Relaxed surfaces of Cu3SbS4 (P-43m)

Miller indices refer to the conventional cell with roughly a = 5.4 Å. A slab's termination, or an adsorbate's site, needn't be the most stable one. Unless it was free, the lattice is the bulk crystal's, which may come from another functional.

A (111) slab (9 Cu, 12 S and 3 Sb atoms), relaxed in RPBE with the first 8 atoms held:
24
Lattice="7.7745 0 0 3.8872 6.7329 0 0 0 21.467" pbc="T T F"
S 7.774 2.374 10.314
S 5.943 5.546 10.314
S 9.606 5.546 10.314
S 3.887 2.244 10.497
Sb 0 0 11.153
Cu 3.887 0 11.153
Cu 1.944 3.366 11.153
Cu 5.831 3.366 11.153
S 1.878 1.084 7.218
S 5.896 1.084 7.218
S 3.887 4.564 7.218
S 7.774 4.489 7.377
Cu 7.774 2.321 7.922
Cu 5.897 5.572 7.922
Cu 9.652 5.572 7.922
Sb 3.887 2.244 7.987
S 3.887 0.032 13.524
S 1.972 3.35 13.524
S 5.803 3.35 13.524
Cu 1.93 1.114 13.9
Cu 5.845 1.114 13.9
Cu 3.887 4.504 13.9
S 0 0 14.021
Sb 7.774 4.489 14.633

A (111) slab (9 Cu, 12 S and 3 Sb atoms), relaxed in RPBE with the first 12 atoms held:
24
Lattice="7.7745 0 0 3.8872 6.7329 0 0 0 21.467" pbc="T T F"
S 1.878 1.084 5.968
S 5.896 1.084 5.968
S 3.887 4.564 5.968
S 7.774 4.489 6.127
Sb 3.887 2.244 6.737
Cu 7.774 2.321 6.672
Cu 5.897 5.572 6.672
Cu 9.652 5.572 6.672
S 7.774 2.374 9.064
S 5.943 5.546 9.064
S 9.606 5.546 9.064
S 3.887 2.244 9.247
Cu 5.868 3.388 9.891
Cu 9.681 3.388 9.891
Cu 7.774 6.69 9.891
Sb 0 0 10.01
S 3.887 0.034 12.271
S 1.973 3.349 12.271
S 5.801 3.349 12.271
Cu 1.926 1.112 12.673
Cu 5.848 1.112 12.673
Cu 3.887 4.509 12.673
S 0 0 12.901
Sb 7.774 4.489 13.379

A (111) slab (9 Cu, 12 S and 3 Sb atoms), relaxed in RPBE with the first 12 atoms held:
24
Lattice="7.7745 0 0 3.8872 6.7329 0 0 0 21.467" pbc="T T F"
Sb 7.774 4.489 5.584
S 0 0 6.196
Cu 1.93 1.114 6.317
Cu 5.845 1.114 6.317
Cu 3.887 4.504 6.317
S 3.887 0.032 6.693
S 1.972 3.35 6.693
S 5.803 3.35 6.693
Sb 0 0 9.064
Cu 3.887 0 9.064
Cu 1.944 3.366 9.064
Cu 5.831 3.366 9.064
S 3.887 2.244 9.74
S 7.774 2.356 9.934
S 5.928 5.555 9.934
S 9.621 5.555 9.934
Sb 3.887 2.244 12.248
Cu 7.774 2.32 12.324
Cu 5.896 5.573 12.324
Cu 9.653 5.573 12.324
S 7.774 4.489 12.865
S 1.881 1.086 13.024
S 5.894 1.086 13.024
S 3.887 4.561 13.024

A (111) slab with H added as an adsorbate (9 Cu, 1 H, 12 S and 3 Sb atoms), relaxed in RPBE with the first 12 atoms held:
25
Lattice="7.7745 0 0 3.8872 6.7329 0 0 0 21.467" pbc="T T F"
Sb 7.774 4.489 5.584
S 0 0 6.196
Cu 1.93 1.114 6.317
Cu 5.845 1.114 6.317
Cu 3.887 4.504 6.317
S 3.887 0.032 6.693
S 1.972 3.35 6.693
S 5.803 3.35 6.693
Sb 0 0 9.064
Cu 3.887 0 9.064
Cu 1.944 3.366 9.064
Cu 5.831 3.366 9.064
S 3.887 2.244 9.75
S 7.774 2.348 9.918
S 5.92 5.559 9.918
S 9.628 5.559 9.918
Sb 3.887 2.244 12.258
Cu 7.774 2.208 12.307
Cu 5.8 5.629 12.307
Cu 9.749 5.629 12.307
S 7.774 4.489 12.813
S 1.886 1.089 13.071
S 5.888 1.089 13.071
S 3.887 4.555 13.071
H 7.774 4.489 14.168

A (111) slab with H added as an adsorbate (9 Cu, 1 H, 12 S and 3 Sb atoms), relaxed in RPBE with the first 12 atoms held:
25
Lattice="7.7745 0 0 3.8872 6.7329 0 0 0 21.467" pbc="T T F"
S 1.878 1.084 5.968
S 5.896 1.084 5.968
S 3.887 4.564 5.968
S 7.774 4.489 6.127
Sb 3.887 2.244 6.737
Cu 7.774 2.321 6.672
Cu 5.897 5.572 6.672
Cu 9.652 5.572 6.672
S 7.774 2.374 9.064
S 5.943 5.546 9.064
S 9.606 5.546 9.064
S 3.887 2.244 9.247
Cu 5.85 3.378 9.909
Cu 9.699 3.378 9.909
Cu 7.774 6.71 9.909
Sb 0 0 9.994
S 3.887 0.039 12.295
S 1.977 3.347 12.295
S 5.797 3.347 12.295
Cu 1.936 1.118 12.827
Cu 5.838 1.118 12.827
Cu 3.887 4.497 12.827
Sb 7.774 4.488 13.386
S 0 0 13.511
H 0 0 14.872
